Relaxed surfaces of BaPd4Bi12 (Im-3)

Miller indices refer to the conventional cell with roughly a = 10.1 Å. A slab's termination, or an adsorbate's site, needn't be the most stable one. Unless it was free, the lattice is the bulk crystal's, which may come from another functional.

A (310) slab (3 Ba, 36 Bi and 12 Pd atoms), relaxed in RPBE:
51
Lattice="10.1539 0 0 -5.0769 16.0547 0 0 0 25.4328" pbc="T T F"
Pd -2.821 16.047 8.538
Bi -1.581 11.179 8.867
Bi 9.86 0.646 9.149
Bi 5.087 5.889 9.07
Bi 1.54 11.417 9.066
Bi -1.535 7.591 9.377
Bi 1.598 7.557 9.405
Bi 3.478 2.255 9.534
Bi 6.743 2.292 9.559
Pd 2.536 4.936 9.823
Pd 7.645 4.956 9.842
Bi 5.082 8.907 9.831
Ba 5.16 12.759 9.86
Bi 1.736 14.478 10.043
Bi 0.014 3.712 10.095
Bi -1.496 14.218 10.056
Pd -2.521 9.682 11.038
Pd 2.54 9.685 11.031
Bi 5.111 15.662 12.131
Bi 0.012 10.261 12.173
Bi 6.645 4.841 12.388
Bi 3.526 4.853 12.384
Bi 3.406 1.137 12.497
Bi 6.725 1.162 12.481
Ba 0.003 6.422 12.716
Pd -2.502 14.412 12.7
Pd 2.575 14.487 12.732
Bi 3.406 11.706 12.936
Bi 3.526 7.991 13.048
Bi 6.645 8.003 13.045
Bi -3.428 11.681 12.951
Bi 0.012 2.582 13.259
Bi 0.034 13.237 13.302
Pd 2.54 3.159 14.402
Pd 7.633 3.162 14.395
Bi 0.014 9.132 15.338
Bi -3.341 14.42 15.389
Bi 3.581 14.681 15.377
Ba 5.16 0.085 15.573
Bi 5.082 3.937 15.601
Pd 2.536 7.908 15.61
Pd 7.645 7.888 15.591
Bi 3.478 10.589 15.898
Bi 6.743 10.552 15.874
Bi 1.598 5.286 16.027
Bi -1.535 5.253 16.055
Bi -0.294 12.198 16.284
Bi 1.54 1.426 16.367
Bi 5.087 6.954 16.363
Bi 8.573 1.664 16.566
Pd 2.256 12.851 16.895

A (310) slab with H added as an adsorbate (3 Ba, 36 Bi, 1 H and 12 Pd atoms), relaxed in RPBE with the first 27 atoms held:
52
Lattice="10.1539 0 0 -5.0769 16.0547 0 0 0 25.4328" pbc="T T F"
Pd -2.821 16.047 7.288
Bi -1.581 11.179 7.617
Bi 5.087 5.889 7.82
Bi 1.54 11.417 7.816
Bi 9.86 0.646 7.899
Bi -1.535 7.591 8.127
Bi 1.598 7.557 8.155
Bi 3.478 2.255 8.284
Bi 6.743 2.292 8.309
Pd 2.536 4.936 8.573
Pd 7.645 4.956 8.592
Bi 5.082 8.907 8.581
Ba 5.16 12.759 8.61
Bi 0.014 3.712 8.845
Bi -1.496 14.218 8.806
Bi 1.736 14.478 8.793
Pd -2.521 9.682 9.788
Pd 2.54 9.685 9.781
Bi 0.012 10.261 10.923
Bi 5.111 15.662 10.881
Bi 6.645 4.841 11.138
Bi 3.526 4.853 11.134
Bi 3.406 1.137 11.247
Bi 6.725 1.162 11.231
Ba 0.003 6.422 11.466
Pd -2.502 14.412 11.45
Pd 2.575 14.487 11.482
Bi -3.431 11.68 11.693
Bi 3.498 7.998 11.821
Bi 6.61 8.007 11.784
Bi 3.4 11.67 11.753
Bi 0.016 2.605 11.947
Bi 0.005 13.206 12.034
Pd 2.538 3.157 13.132
Pd 7.647 3.174 13.138
Bi -0.027 9.081 14.042
Bi 3.903 15.053 14.002
Pd 2.024 13.04 14.11
Bi -3.128 14.389 14.19
Ba 5.302 0.082 14.34
Bi 5.083 3.916 14.344
Pd 7.601 7.819 14.324
Pd 2.518 7.887 14.368
Bi 6.706 10.485 14.562
Bi 3.425 10.516 14.728
Bi 1.591 5.259 14.777
Bi -1.523 5.241 14.853
Bi -0.409 12.014 15.112
Bi 1.629 1.466 15.153
Bi 5.055 6.925 15.158
Bi 8.642 1.842 15.39
H 1.891 13.928 15.47

A (310) slab (3 Ba, 36 Bi and 12 Pd atoms), relaxed in RPBE with the first 27 atoms held:
51
Lattice="10.1539 0 0 -5.0769 16.0547 0 0 0 25.4328" pbc="T T F"
Pd -2.821 16.047 7.288
Bi -1.581 11.179 7.617
Bi 5.087 5.889 7.82
Bi 1.54 11.417 7.816
Bi 9.86 0.646 7.899
Bi -1.535 7.591 8.127
Bi 1.598 7.557 8.155
Bi 3.478 2.255 8.284
Bi 6.743 2.292 8.309
Pd 2.536 4.936 8.573
Pd 7.645 4.956 8.592
Bi 5.082 8.907 8.581
Ba 5.16 12.759 8.61
Bi 0.014 3.712 8.845
Bi -1.496 14.218 8.806
Bi 1.736 14.478 8.793
Pd -2.521 9.682 9.788
Pd 2.54 9.685 9.781
Bi 0.012 10.261 10.923
Bi 5.111 15.662 10.881
Bi 6.645 4.841 11.138
Bi 3.526 4.853 11.134
Bi 3.406 1.137 11.247
Bi 6.725 1.162 11.231
Ba 0.003 6.422 11.466
Pd -2.502 14.412 11.45
Pd 2.575 14.487 11.482
Bi -3.394 11.672 11.698
Bi 3.472 11.653 11.71
Bi 3.508 8.002 11.826
Bi 6.627 7.99 11.786
Bi 0.019 13.251 11.907
Bi 0.011 2.592 11.97
Pd 2.55 3.149 13.143
Pd 7.629 3.171 13.141
Pd 1.885 12.797 13.91
Bi -0.004 9.158 14.086
Bi 3.777 14.819 14.078
Bi -3.203 14.373 14.159
Ba 5.216 0.063 14.294
Pd 7.636 7.859 14.327
Bi 5.087 3.898 14.387
Pd 2.526 7.903 14.377
Bi 6.773 10.539 14.591
Bi 3.452 10.545 14.715
Bi -1.533 5.255 14.819
Bi 1.59 5.271 14.753
Bi 1.578 1.437 15.126
Bi 5.082 6.929 15.126
Bi -0.4 12.076 15.249
Bi 8.597 1.711 15.315
